Relaxed structures from a DFT study of these cases:
- a single Ir adatom on Cu(100)
- a 2-atom Ir cluster on Cu(100)
- a 3-atom Ir cluster on Cu(100)
- a 4-atom Ir cluster on Cu(100)
- a 5-atom Ir cluster on Cu(100)
- a 6-atom Ir cluster on Cu(100)

They can include metastable forms and reference structures, such as a clean host or a free molecule. Learned potentials proposed many of the starting structures, and made any amorphous part.

A slab (Cu80Ir3, net moment 1.9 μB), relaxed in r2SCAN+rVV10 with the first 32 atoms held:
83
Lattice="10.0709 0 0 0 10.0709 0 0 0 25.6" pbc="T T F"
Cu 0 0 2
Cu 2.518 0 2
Cu 5.035 0 2
Cu 7.553 0 2
Cu 0 2.518 2
Cu 2.518 2.518 2
Cu 5.035 2.518 2
Cu 7.553 2.518 2
Cu 0 5.035 2
Cu 2.518 5.035 2
Cu 5.035 5.035 2
Cu 7.553 5.035 2
Cu 0 7.553 2
Cu 2.518 7.553 2
Cu 5.035 7.553 2
Cu 7.553 7.553 2
Cu 1.259 1.259 3.78
Cu 3.777 1.259 3.78
Cu 6.294 1.259 3.78
Cu 8.812 1.259 3.78
Cu 1.259 3.777 3.78
Cu 3.777 3.777 3.78
Cu 6.294 3.777 3.78
Cu 8.812 3.777 3.78
Cu 1.259 6.294 3.78
Cu 3.777 6.294 3.78
Cu 6.294 6.294 3.78
Cu 8.812 6.294 3.78
Cu 1.259 8.812 3.78
Cu 3.777 8.812 3.78
Cu 6.294 8.812 3.78
Cu 8.812 8.812 3.78
Cu 0 0.007 5.553
Cu 0 2.511 5.553
Cu 2.512 2.522 5.555
Cu 5.035 2.525 5.555
Cu 7.559 2.522 5.555
Cu 0 5.043 5.572
Cu 2.524 5.044 5.576
Cu 7.547 5.044 5.577
Cu 5.036 5.05 5.591
Cu 0 7.546 5.572
Cu 2.524 7.544 5.576
Cu 5.035 7.538 5.59
Cu 7.547 7.544 5.576
Cu 2.512 10.067 5.555
Cu 5.035 10.064 5.555
Cu 7.559 10.067 5.555
Cu 1.256 1.259 7.348
Cu 3.767 1.259 7.321
Cu 6.304 1.259 7.321
Cu 8.815 1.259 7.348
Cu 1.25 3.772 7.339
Cu 3.764 3.773 7.342
Cu 6.307 3.773 7.342
Cu 8.821 3.772 7.339
Cu 1.25 8.817 7.339
Cu 3.764 8.816 7.341
Cu 6.307 8.816 7.341
Cu 8.821 8.817 7.339
Cu 1.268 6.294 7.377
Cu 3.774 6.294 7.435
Cu 6.298 6.294 7.435
Cu 8.803 6.294 7.377
Cu 2.518 0.02 9.075
Cu 7.552 0.02 9.075
Cu 5.035 0.06 9.055
Cu 0 2.522 9.079
Cu 2.519 2.498 9.076
Cu 5.036 2.458 9.055
Cu 7.553 2.498 9.076
Cu 5.035 4.852 9.118
Cu 0 5.027 9.104
Cu 2.435 4.954 9.148
Cu 7.636 4.954 9.148
Cu 0 7.562 9.104
Cu 2.435 7.635 9.148
Cu 7.636 7.635 9.148
Cu 5.035 7.737 9.118
Cu 0 10.066 9.079
Ir 3.755 6.295 10.671
Ir 6.316 6.294 10.67
Ir 5.036 6.293 12.646

A slab (Cu80Ir3, net moment 1 μB), relaxed in r2SCAN+rVV10 with the first 32 atoms held:
83
Lattice="10.0709 0 0 0 10.0709 0 0 0 25.6" pbc="T T F"
Cu 0 0 2
Cu 2.518 0 2
Cu 5.035 0 2
Cu 7.553 0 2
Cu 0 2.518 2
Cu 2.518 2.518 2
Cu 5.035 2.518 2
Cu 7.553 2.518 2
Cu 0 5.035 2
Cu 2.518 5.035 2
Cu 5.035 5.035 2
Cu 7.553 5.035 2
Cu 0 7.553 2
Cu 2.518 7.553 2
Cu 5.035 7.553 2
Cu 7.553 7.553 2
Cu 1.259 1.259 3.78
Cu 3.777 1.259 3.78
Cu 6.294 1.259 3.78
Cu 8.812 1.259 3.78
Cu 1.259 3.777 3.78
Cu 3.777 3.777 3.78
Cu 6.294 3.777 3.78
Cu 8.812 3.777 3.78
Cu 1.259 6.294 3.78
Cu 3.777 6.294 3.78
Cu 6.294 6.294 3.78
Cu 8.812 6.294 3.78
Cu 1.259 8.812 3.78
Cu 3.777 8.812 3.78
Cu 6.294 8.812 3.78
Cu 8.812 8.812 3.78
Cu 5.043 0.001 5.568
Cu 7.556 0.006 5.571
Cu 2.508 2.502 5.56
Cu 5.039 2.513 5.569
Cu 7.548 2.522 5.575
Cu 10.062 2.511 5.567
Cu 2.507 5.031 5.552
Cu 5.039 5.038 5.558
Cu 7.555 5.039 5.572
Cu 10.066 5.032 5.56
Cu 0.004 7.554 5.567
Cu 2.515 7.564 5.552
Cu 5.046 7.566 5.562
Cu 7.559 7.558 5.574
Cu 0.003 10.067 5.57
Cu 2.519 10.064 5.57
Cu 3.772 1.25 7.35
Cu 1.248 3.756 7.341
Cu 3.755 3.76 7.313
Cu 1.268 6.284 7.343
Cu 3.762 6.313 7.298
Cu 1.252 1.247 7.362
Cu 6.304 1.274 7.367
Cu 8.807 1.261 7.374
Cu 6.285 3.792 7.364
Cu 8.801 3.767 7.358
Cu 6.306 6.317 7.351
Cu 8.824 6.305 7.353
Cu 1.274 8.802 7.365
Cu 3.798 8.809 7.362
Cu 6.316 8.816 7.373
Cu 8.822 8.814 7.367
Cu 0.004 -0.001 9.097
Cu 5.045 0.019 9.105
Cu 7.553 0 9.114
Cu 5.021 2.445 9.118
Cu 0.001 2.524 9.104
Cu 2.485 2.474 9.114
Cu 0.037 5.031 9.08
Cu 2.461 4.997 9.123
Cu 7.69 5.034 9.12
Cu 0.059 7.549 9.091
Cu 2.565 7.513 9.087
Cu 2.532 10.041 9.093
Cu 7.59 2.474 9.199
Ir 4.924 5.119 9.163
Cu 7.648 7.602 9.187
Cu 5.057 7.662 9.174
Cu 3.772 3.64 10.807
Ir 6.285 3.815 10.842
Ir 6.39 6.264 10.823

A slab (Cu80Ir3, net moment 1.7 μB), relaxed in RPBE with the first 32 atoms held:
83
Lattice="10.3891 0 0 0 10.3891 0 0 0 26.409" pbc="T T F"
Cu 0 0 2.063
Cu 2.598 0 2.063
Cu 5.194 0 2.063
Cu 7.792 0 2.063
Cu 0 2.598 2.063
Cu 2.598 2.598 2.063
Cu 5.194 2.598 2.063
Cu 7.792 2.598 2.063
Cu 0 5.194 2.063
Cu 2.598 5.194 2.063
Cu 5.194 5.194 2.063
Cu 7.792 5.194 2.063
Cu 0 7.792 2.063
Cu 2.598 7.792 2.063
Cu 5.194 7.792 2.063
Cu 7.792 7.792 2.063
Cu 1.299 1.299 3.9
Cu 3.896 1.299 3.9
Cu 6.493 1.299 3.9
Cu 9.091 1.299 3.9
Cu 1.299 3.896 3.9
Cu 3.896 3.896 3.9
Cu 6.493 3.896 3.9
Cu 9.091 3.896 3.9
Cu 1.299 6.493 3.9
Cu 3.896 6.493 3.9
Cu 6.493 6.493 3.9
Cu 9.091 6.493 3.9
Cu 1.299 9.091 3.9
Cu 3.896 9.091 3.9
Cu 6.493 9.091 3.9
Cu 9.091 9.091 3.9
Cu 0.013 2.589 5.732
Cu 2.585 2.589 5.732
Cu 5.188 2.592 5.717
Cu 7.799 2.592 5.717
Cu 0.013 5.203 5.732
Cu 2.585 5.203 5.732
Cu 5.188 5.2 5.717
Cu 7.799 5.2 5.717
Cu 0.01 7.801 5.749
Cu 2.587 7.801 5.75
Cu 5.192 7.801 5.748
Cu 7.795 7.801 5.748
Cu 0.01 10.38 5.749
Cu 2.587 10.38 5.75
Cu 5.192 10.38 5.748
Cu 7.795 10.38 5.748
Cu 3.875 3.896 7.54
Cu 6.493 3.896 7.508
Cu 9.111 3.896 7.54
Cu 1.299 1.264 7.619
Cu 3.878 1.298 7.557
Cu 6.493 1.296 7.55
Cu 9.108 1.298 7.557
Cu 1.299 3.896 7.574
Cu 1.299 6.528 7.619
Cu 3.878 6.494 7.557
Cu 6.493 6.496 7.55
Cu 9.108 6.494 7.557
Cu 3.892 9.091 7.593
Cu 6.493 9.091 7.628
Cu 9.094 9.091 7.593
Cu 1.299 9.091 7.657
Cu 2.6 2.602 9.344
Cu 10.387 2.602 9.344
Cu 5.199 2.657 9.3
Cu 7.787 2.657 9.3
Cu 5.199 5.135 9.3
Cu 7.787 5.135 9.3
Cu 2.6 5.19 9.345
Cu 10.386 5.19 9.344
Cu 5.161 0.183 9.392
Cu 7.826 0.183 9.392
Cu 5.161 7.609 9.392
Cu 7.826 7.609 9.392
Cu 0.005 0.019 9.491
Cu 2.592 0.019 9.492
Cu 0.005 7.773 9.492
Cu 2.592 7.773 9.492
Ir 6.493 9.091 10.914
Ir 4.068 9.091 11.123
Ir 8.919 9.091 11.123

A slab (Cu80Ir3, net moment 0.8 μB), relaxed in PBEsol with the first 32 atoms held:
83
Lattice="10.08 0 0 0 10.08 0 0 0 25.623" pbc="T T F"
Cu 0 0 2.002
Cu 2.52 0 2.002
Cu 5.04 0 2.002
Cu 7.56 0 2.002
Cu 0 2.52 2.002
Cu 2.52 2.52 2.002
Cu 5.04 2.52 2.002
Cu 7.56 2.52 2.002
Cu 0 5.04 2.002
Cu 2.52 5.04 2.002
Cu 5.04 5.04 2.002
Cu 7.56 5.04 2.002
Cu 0 7.56 2.002
Cu 2.52 7.56 2.002
Cu 5.04 7.56 2.002
Cu 7.56 7.56 2.002
Cu 1.26 1.26 3.783
Cu 3.78 1.26 3.783
Cu 6.3 1.26 3.783
Cu 8.82 1.26 3.783
Cu 1.26 3.78 3.783
Cu 3.78 3.78 3.783
Cu 6.3 3.78 3.783
Cu 8.82 3.78 3.783
Cu 1.26 6.3 3.783
Cu 3.78 6.3 3.783
Cu 6.3 6.3 3.783
Cu 8.82 6.3 3.783
Cu 1.26 8.82 3.783
Cu 3.78 8.82 3.783
Cu 6.3 8.82 3.783
Cu 8.82 8.82 3.783
Cu 0.01 2.514 5.563
Cu 2.51 2.514 5.563
Cu 5.034 2.516 5.55
Cu 7.566 2.516 5.55
Cu 0.01 5.046 5.563
Cu 2.51 5.046 5.563
Cu 5.034 5.045 5.551
Cu 7.566 5.045 5.55
Cu 0.008 7.569 5.578
Cu 2.513 7.569 5.578
Cu 5.038 7.57 5.58
Cu 7.562 7.57 5.58
Cu 0.008 10.071 5.578
Cu 2.513 10.071 5.578
Cu 5.038 10.07 5.58
Cu 7.562 10.07 5.58
Cu 3.763 1.262 7.336
Cu 6.3 1.263 7.33
Cu 8.837 1.262 7.335
Cu 3.764 3.78 7.325
Cu 6.3 3.78 7.298
Cu 8.836 3.78 7.325
Cu 3.763 6.298 7.336
Cu 6.3 6.297 7.33
Cu 8.837 6.298 7.336
Cu 1.26 1.237 7.383
Cu 1.26 3.78 7.354
Cu 1.26 6.323 7.383
Cu 1.26 8.82 7.421
Cu 3.777 8.82 7.377
Cu 6.3 8.82 7.41
Cu 8.823 8.82 7.376
Cu 5.045 2.575 9.043
Cu 7.555 2.575 9.043
Cu 5.045 4.985 9.043
Cu 7.555 4.985 9.043
Cu 5.008 0.17 9.114
Cu 7.592 0.17 9.114
Cu 2.523 2.526 9.078
Cu 10.077 2.526 9.078
Cu 2.523 5.034 9.078
Cu 10.077 5.034 9.078
Cu 5.008 7.39 9.114
Cu 7.592 7.39 9.114
Cu 0.017 0.029 9.197
Cu 2.503 0.029 9.197
Cu 0.017 7.531 9.197
Cu 2.503 7.531 9.197
Ir 6.3 8.82 10.636
Ir 3.907 8.82 10.799
Ir 8.693 8.82 10.799

A slab (Cu80Ir3, net moment 1.5 μB), relaxed in RPBE with the first 32 atoms held:
83
Lattice="10.3891 0 0 0 10.3891 0 0 0 26.409" pbc="T T F"
Cu 0 0 2.063
Cu 2.598 0 2.063
Cu 5.194 0 2.063
Cu 7.792 0 2.063
Cu 0 2.598 2.063
Cu 2.598 2.598 2.063
Cu 5.194 2.598 2.063
Cu 7.792 2.598 2.063
Cu 0 5.194 2.063
Cu 2.598 5.194 2.063
Cu 5.194 5.194 2.063
Cu 7.792 5.194 2.063
Cu 0 7.792 2.063
Cu 2.598 7.792 2.063
Cu 5.194 7.792 2.063
Cu 7.792 7.792 2.063
Cu 1.299 1.299 3.9
Cu 3.896 1.299 3.9
Cu 6.493 1.299 3.9
Cu 9.091 1.299 3.9
Cu 1.299 3.896 3.9
Cu 3.896 3.896 3.9
Cu 6.493 3.896 3.9
Cu 9.091 3.896 3.9
Cu 1.299 6.493 3.9
Cu 3.896 6.493 3.9
Cu 6.493 6.493 3.9
Cu 9.091 6.493 3.9
Cu 1.299 9.091 3.9
Cu 3.896 9.091 3.9
Cu 6.493 9.091 3.9
Cu 9.091 9.091 3.9
Cu 0 0.006 5.725
Cu 0 2.591 5.725
Cu 2.591 2.602 5.726
Cu 5.195 2.605 5.725
Cu 7.798 2.602 5.726
Cu 0 5.202 5.745
Cu 2.603 5.204 5.748
Cu 7.787 5.204 5.748
Cu 0 7.784 5.745
Cu 2.603 7.782 5.748
Cu 7.787 7.782 5.748
Cu 2.591 10.385 5.726
Cu 5.195 10.382 5.725
Cu 7.798 10.385 5.726
Cu 5.195 5.21 5.762
Cu 5.195 7.777 5.762
Cu 3.884 1.299 7.54
Cu 6.505 1.299 7.54
Cu 1.294 1.299 7.569
Cu 9.095 1.299 7.569
Cu 1.294 3.896 7.567
Cu 3.883 3.896 7.565
Cu 6.506 3.896 7.565
Cu 9.096 3.896 7.567
Cu 1.31 6.493 7.605
Cu 9.079 6.493 7.605
Cu 1.294 9.091 7.567
Cu 3.883 9.091 7.565
Cu 6.506 9.091 7.565
Cu 9.096 9.09 7.567
Cu 3.892 6.493 7.658
Cu 6.497 6.493 7.658
Cu 2.596 0.019 9.339
Cu 7.793 0.019 9.339
Cu 5.195 0.062 9.312
Cu 5.195 2.536 9.312
Cu 0 2.601 9.345
Cu 2.596 2.578 9.339
Cu 7.793 2.578 9.339
Cu 0 10.386 9.345
Cu 5.195 5.01 9.392
Cu 2.522 5.122 9.439
Cu 7.867 5.122 9.439
Cu 0 5.181 9.368
Cu 0 7.805 9.368
Cu 2.522 7.865 9.439
Cu 7.868 7.865 9.44
Cu 5.195 7.977 9.392
Ir 3.897 6.493 10.973
Ir 6.492 6.493 10.973
Ir 5.195 6.492 12.972

A slab (Cu80Ir3, net moment 0.8 μB), relaxed in PBEsol with the first 32 atoms held:
83
Lattice="10.08 0 0 0 10.08 0 0 0 25.623" pbc="T T F"
Cu 0 0 2.002
Cu 2.52 0 2.002
Cu 5.04 0 2.002
Cu 7.56 0 2.002
Cu 0 2.52 2.002
Cu 2.52 2.52 2.002
Cu 5.04 2.52 2.002
Cu 7.56 2.52 2.002
Cu 0 5.04 2.002
Cu 2.52 5.04 2.002
Cu 5.04 5.04 2.002
Cu 7.56 5.04 2.002
Cu 0 7.56 2.002
Cu 2.52 7.56 2.002
Cu 5.04 7.56 2.002
Cu 7.56 7.56 2.002
Cu 1.26 1.26 3.783
Cu 3.78 1.26 3.783
Cu 6.3 1.26 3.783
Cu 8.82 1.26 3.783
Cu 1.26 3.78 3.783
Cu 3.78 3.78 3.783
Cu 6.3 3.78 3.783
Cu 8.82 3.78 3.783
Cu 1.26 6.3 3.783
Cu 3.78 6.3 3.783
Cu 6.3 6.3 3.783
Cu 8.82 6.3 3.783
Cu 1.26 8.82 3.783
Cu 3.78 8.82 3.783
Cu 6.3 8.82 3.783
Cu 8.82 8.82 3.783
Cu 0 0.007 5.555
Cu 0 2.513 5.555
Cu 2.514 2.524 5.557
Cu 5.04 2.527 5.557
Cu 7.566 2.524 5.557
Cu 0 5.048 5.574
Cu 2.526 5.049 5.578
Cu 7.554 5.049 5.578
Cu 5.04 5.055 5.593
Cu 5.04 7.545 5.592
Cu 0 7.552 5.574
Cu 2.526 7.551 5.578
Cu 7.554 7.551 5.578
Cu 2.514 10.077 5.557
Cu 5.04 10.073 5.557
Cu 7.566 10.077 5.557
Cu 1.257 1.26 7.349
Cu 3.77 1.26 7.321
Cu 6.31 1.26 7.321
Cu 8.823 1.26 7.349
Cu 1.252 3.776 7.341
Cu 3.766 3.777 7.342
Cu 6.314 3.777 7.342
Cu 8.829 3.776 7.341
Cu 1.252 8.824 7.341
Cu 3.766 8.823 7.342
Cu 6.314 8.823 7.342
Cu 8.829 8.824 7.341
Cu 1.27 6.3 7.38
Cu 3.776 6.3 7.437
Cu 6.304 6.3 7.437
Cu 8.81 6.3 7.38
Cu 2.521 0.02 9.072
Cu 7.559 0.02 9.072
Cu 5.04 0.06 9.05
Cu 0 2.524 9.076
Cu 2.521 2.5 9.072
Cu 5.04 2.461 9.05
Cu 7.559 2.5 9.072
Cu 5.04 4.858 9.113
Cu 0 5.03 9.101
Cu 0 7.57 9.101
Cu 5.04 7.742 9.113
Cu 0 10.076 9.076
Cu 2.439 4.959 9.152
Cu 7.641 4.959 9.152
Cu 2.439 7.641 9.152
Cu 7.641 7.641 9.152
Ir 3.762 6.3 10.662
Ir 6.318 6.3 10.662
Ir 5.04 6.301 12.628

A slab (Cu80Ir4, net moment 3.7 μB), relaxed in r2SCAN+rVV10 with the first 32 atoms held:
84
Lattice="10.0709 0 0 0 10.0709 0 0 0 25.6" pbc="T T F"
Cu 0 0 2
Cu 2.518 0 2
Cu 5.035 0 2
Cu 7.553 0 2
Cu 0 2.518 2
Cu 2.518 2.518 2
Cu 5.035 2.518 2
Cu 7.553 2.518 2
Cu 0 5.035 2
Cu 2.518 5.035 2
Cu 5.035 5.035 2
Cu 7.553 5.035 2
Cu 0 7.553 2
Cu 2.518 7.553 2
Cu 5.035 7.553 2
Cu 7.553 7.553 2
Cu 1.259 1.259 3.78
Cu 3.777 1.259 3.78
Cu 6.294 1.259 3.78
Cu 8.812 1.259 3.78
Cu 1.259 3.777 3.78
Cu 3.777 3.777 3.78
Cu 6.294 3.777 3.78
Cu 8.812 3.777 3.78
Cu 1.259 6.294 3.78
Cu 3.777 6.294 3.78
Cu 6.294 6.294 3.78
Cu 8.812 6.294 3.78
Cu 1.259 8.812 3.78
Cu 3.777 8.812 3.78
Cu 6.294 8.812 3.78
Cu 8.812 8.812 3.78
Cu -0.001 0 5.578
Cu 2.511 0 5.565
Cu 5.036 0 5.56
Cu 7.56 0 5.566
Cu -0.001 2.511 5.566
Cu 2.508 2.508 5.56
Cu 5.037 2.507 5.557
Cu 7.563 2.509 5.561
Cu -0.001 5.035 5.56
Cu 2.507 5.035 5.556
Cu 5.037 5.035 5.566
Cu 7.564 5.035 5.557
Cu -0.001 7.56 5.566
Cu 2.508 7.563 5.559
Cu 5.036 7.564 5.556
Cu 7.563 7.563 5.561
Cu 3.77 1.261 7.348
Cu 6.302 1.262 7.35
Cu 1.261 3.769 7.346
Cu 3.76 3.758 7.306
Cu 6.314 3.759 7.308
Cu 1.261 6.302 7.346
Cu 3.76 6.312 7.305
Cu 6.313 6.312 7.308
Cu 3.769 8.81 7.348
Cu 6.301 8.809 7.349
Cu 1.263 1.263 7.371
Cu 8.807 1.265 7.373
Cu 8.809 3.77 7.351
Cu 8.809 6.301 7.351
Cu 1.263 8.807 7.371
Cu 8.807 8.806 7.373
Cu 5.036 5.036 8.917
Cu 0.001 0 9.087
Cu 2.526 0.001 9.093
Cu 5.037 -0.001 9.073
Cu 7.547 0.001 9.094
Cu 5.034 2.423 9.114
Cu 0 2.525 9.095
Cu 0.005 5.036 9.073
Cu 2.426 5.035 9.107
Cu 7.649 5.037 9.12
Cu 0 7.545 9.095
Cu 5.033 7.646 9.113
Cu 2.499 2.5 9.164
Cu 7.57 2.502 9.17
Cu 2.497 7.571 9.165
Cu 7.568 7.571 9.169
Ir 3.812 3.817 10.855
Ir 6.249 3.818 10.858
Ir 3.812 6.253 10.856
Ir 6.249 6.255 10.858

A slab (Cu80Ir4, net moment 2.9 μB), relaxed in r2SCAN+rVV10 with the first 32 atoms held:
84
Lattice="10.0709 0 0 0 10.0709 0 0 0 25.6" pbc="T T F"
Cu 0 0 2
Cu 2.518 0 2
Cu 5.035 0 2
Cu 7.553 0 2
Cu 0 2.518 2
Cu 2.518 2.518 2
Cu 5.035 2.518 2
Cu 7.553 2.518 2
Cu 0 5.035 2
Cu 2.518 5.035 2
Cu 5.035 5.035 2
Cu 7.553 5.035 2
Cu 0 7.553 2
Cu 2.518 7.553 2
Cu 5.035 7.553 2
Cu 7.553 7.553 2
Cu 1.259 1.259 3.78
Cu 3.777 1.259 3.78
Cu 6.294 1.259 3.78
Cu 8.812 1.259 3.78
Cu 1.259 3.777 3.78
Cu 3.777 3.777 3.78
Cu 6.294 3.777 3.78
Cu 8.812 3.777 3.78
Cu 1.259 6.294 3.78
Cu 3.777 6.294 3.78
Cu 6.294 6.294 3.78
Cu 8.812 6.294 3.78
Cu 1.259 8.812 3.78
Cu 3.777 8.812 3.78
Cu 6.294 8.812 3.78
Cu 8.812 8.812 3.78
Cu 7.556 7.556 5.549
Cu 10.068 10.069 5.548
Cu 2.515 0.004 5.56
Cu 5.035 0.001 5.562
Cu 0.003 2.515 5.56
Cu 2.523 2.523 5.567
Cu 5.034 2.521 5.577
Cu 7.557 2.513 5.564
Cu 0.001 5.035 5.562
Cu 2.521 5.034 5.577
Cu 5.029 5.028 5.589
Cu 7.553 5.027 5.559
Cu 2.513 7.557 5.564
Cu 5.027 7.553 5.559
Cu 10.069 7.561 5.558
Cu 7.561 10.069 5.558
Cu 6.312 1.249 7.344
Cu 1.26 1.261 7.341
Cu 3.773 1.258 7.346
Cu 8.824 1.253 7.342
Cu 1.258 3.774 7.346
Cu 1.25 6.312 7.344
Cu 6.311 6.31 7.31
Cu 8.807 6.292 7.333
Cu 1.253 8.824 7.342
Cu 6.292 8.806 7.332
Cu 8.812 8.813 7.348
Cu 3.771 3.771 7.393
Cu 6.314 3.754 7.359
Cu 8.811 3.765 7.351
Cu 3.755 6.313 7.359
Cu 3.764 8.81 7.351
Cu 5.121 5.121 9.001
Cu 0.003 0.005 9.073
Cu 2.518 0.014 9.087
Cu 5.058 2.364 9.112
Cu 0.015 2.52 9.088
Cu 2.469 2.469 9.15
Cu 10.032 5.042 9.078
Cu 2.365 5.059 9.112
Cu 7.622 5.057 9.124
Cu 5.058 7.621 9.124
Cu 7.559 7.558 9.063
Cu 10.051 7.555 9.078
Cu 5.041 10.03 9.077
Cu 7.553 10.051 9.078
Cu 7.636 2.45 9.153
Cu 2.451 7.635 9.153
Ir 3.812 3.812 10.726
Ir 6.316 3.792 10.753
Ir 3.793 6.316 10.754
Ir 5.182 5.181 12.365

A slab (Cu80Ir4, net moment 3 μB), relaxed in RPBE with the first 32 atoms held:
84
Lattice="10.3891 0 0 0 10.3891 0 0 0 26.409" pbc="T T F"
Cu 0 0 2.063
Cu 2.598 0 2.063
Cu 5.194 0 2.063
Cu 7.792 0 2.063
Cu 0 2.598 2.063
Cu 2.598 2.598 2.063
Cu 5.194 2.598 2.063
Cu 7.792 2.598 2.063
Cu 0 5.194 2.063
Cu 2.598 5.194 2.063
Cu 5.194 5.194 2.063
Cu 7.792 5.194 2.063
Cu 0 7.792 2.063
Cu 2.598 7.792 2.063
Cu 5.194 7.792 2.063
Cu 7.792 7.792 2.063
Cu 1.299 1.299 3.9
Cu 3.896 1.299 3.9
Cu 6.493 1.299 3.9
Cu 9.091 1.299 3.9
Cu 1.299 3.896 3.9
Cu 3.896 3.896 3.9
Cu 6.493 3.896 3.9
Cu 9.091 3.896 3.9
Cu 1.299 6.493 3.9
Cu 3.896 6.493 3.9
Cu 6.493 6.493 3.9
Cu 9.091 6.493 3.9
Cu 1.299 9.091 3.9
Cu 3.896 9.091 3.9
Cu 6.493 9.091 3.9
Cu 9.091 9.091 3.9
Cu 2.591 0 5.742
Cu 5.195 0 5.737
Cu 7.797 0 5.742
Cu 0 2.591 5.742
Cu 2.587 2.587 5.734
Cu 5.195 2.583 5.73
Cu 7.803 2.587 5.735
Cu 0 5.194 5.737
Cu 2.583 5.195 5.73
Cu 5.196 5.194 5.737
Cu 7.807 5.194 5.73
Cu 0 7.798 5.742
Cu 2.587 7.803 5.734
Cu 5.195 7.807 5.73
Cu 7.802 7.802 5.734
Cu -0.001 0 5.754
Cu 3.878 3.877 7.526
Cu 6.514 3.877 7.528
Cu 3.878 6.513 7.525
Cu 6.513 6.512 7.527
Cu 1.306 1.307 7.604
Cu 3.889 1.305 7.582
Cu 6.5 1.305 7.583
Cu 9.081 1.307 7.604
Cu 1.305 3.889 7.581
Cu 9.085 3.89 7.584
Cu 1.304 6.501 7.58
Cu 9.085 6.499 7.584
Cu 1.306 9.083 7.604
Cu 3.889 9.086 7.581
Cu 6.499 9.085 7.582
Cu 9.082 9.082 7.604
Cu 5.196 5.195 9.171
Cu 5.195 0.001 9.348
Cu 0.009 5.194 9.35
Cu 0 -0.001 9.361
Cu 2.602 0.001 9.365
Cu 7.787 -0.001 9.367
Cu 5.193 2.51 9.399
Cu 10.387 2.601 9.365
Cu 2.513 5.195 9.392
Cu 7.884 5.195 9.402
Cu 10.387 7.786 9.368
Cu 5.192 7.88 9.396
Cu 2.588 2.59 9.465
Cu 7.798 2.591 9.467
Cu 2.586 7.801 9.464
Cu 7.797 7.8 9.465
Ir 3.961 3.965 11.159
Ir 6.423 3.965 11.16
Ir 3.961 6.427 11.158
Ir 6.423 6.427 11.158

A slab (Cu80Ir4, net moment 1 μB), relaxed in PBEsol with the first 32 atoms held:
84
Lattice="10.08 0 0 0 10.08 0 0 0 25.623" pbc="T T F"
Cu 0 0 2.002
Cu 2.52 0 2.002
Cu 5.04 0 2.002
Cu 7.56 0 2.002
Cu 0 2.52 2.002
Cu 2.52 2.52 2.002
Cu 5.04 2.52 2.002
Cu 7.56 2.52 2.002
Cu 0 5.04 2.002
Cu 2.52 5.04 2.002
Cu 5.04 5.04 2.002
Cu 7.56 5.04 2.002
Cu 0 7.56 2.002
Cu 2.52 7.56 2.002
Cu 5.04 7.56 2.002
Cu 7.56 7.56 2.002
Cu 1.26 1.26 3.783
Cu 3.78 1.26 3.783
Cu 6.3 1.26 3.783
Cu 8.82 1.26 3.783
Cu 1.26 3.78 3.783
Cu 3.78 3.78 3.783
Cu 6.3 3.78 3.783
Cu 8.82 3.78 3.783
Cu 1.26 6.3 3.783
Cu 3.78 6.3 3.783
Cu 6.3 6.3 3.783
Cu 8.82 6.3 3.783
Cu 1.26 8.82 3.783
Cu 3.78 8.82 3.783
Cu 6.3 8.82 3.783
Cu 8.82 8.82 3.783
Cu -0.001 0 5.58
Cu 2.513 0 5.571
Cu 5.041 0 5.565
Cu 7.567 0 5.572
Cu -0.001 2.513 5.571
Cu 2.51 2.51 5.563
Cu 5.041 2.508 5.561
Cu 7.571 2.51 5.564
Cu -0.001 5.04 5.566
Cu 2.508 5.04 5.56
Cu 5.041 5.04 5.57
Cu 7.573 5.04 5.561
Cu -0.001 7.567 5.571
Cu 2.51 7.57 5.563
Cu 5.041 7.572 5.56
Cu 7.571 7.57 5.564
Cu 3.76 3.759 7.308
Cu 6.322 3.759 7.31
Cu 3.76 6.321 7.306
Cu 6.322 6.321 7.309
Cu 1.264 1.264 7.378
Cu 3.772 1.261 7.354
Cu 6.309 1.262 7.355
Cu 8.816 1.265 7.38
Cu 1.261 3.771 7.353
Cu 8.818 3.772 7.357
Cu 1.261 6.309 7.352
Cu 8.818 6.308 7.356
Cu 1.264 8.816 7.377
Cu 3.772 8.818 7.353
Cu 6.309 8.818 7.354
Cu 8.816 8.816 7.38
Cu 5.04 5.04 8.901
Cu 0.001 0 9.094
Cu 2.53 0 9.102
Cu 7.553 0.001 9.104
Cu 5.04 2.429 9.113
Cu 0 2.529 9.104
Cu 0.003 5.041 9.078
Cu 2.431 5.04 9.107
Cu 7.652 5.041 9.118
Cu 0 7.552 9.103
Cu 5.038 7.65 9.11
Cu 5.041 10.079 9.077
Cu 2.501 2.501 9.174
Cu 7.578 2.503 9.179
Cu 2.5 7.579 9.173
Cu 7.577 7.578 9.178
Ir 3.824 3.828 10.83
Ir 6.248 3.83 10.834
Ir 3.824 6.251 10.829
Ir 6.248 6.251 10.833
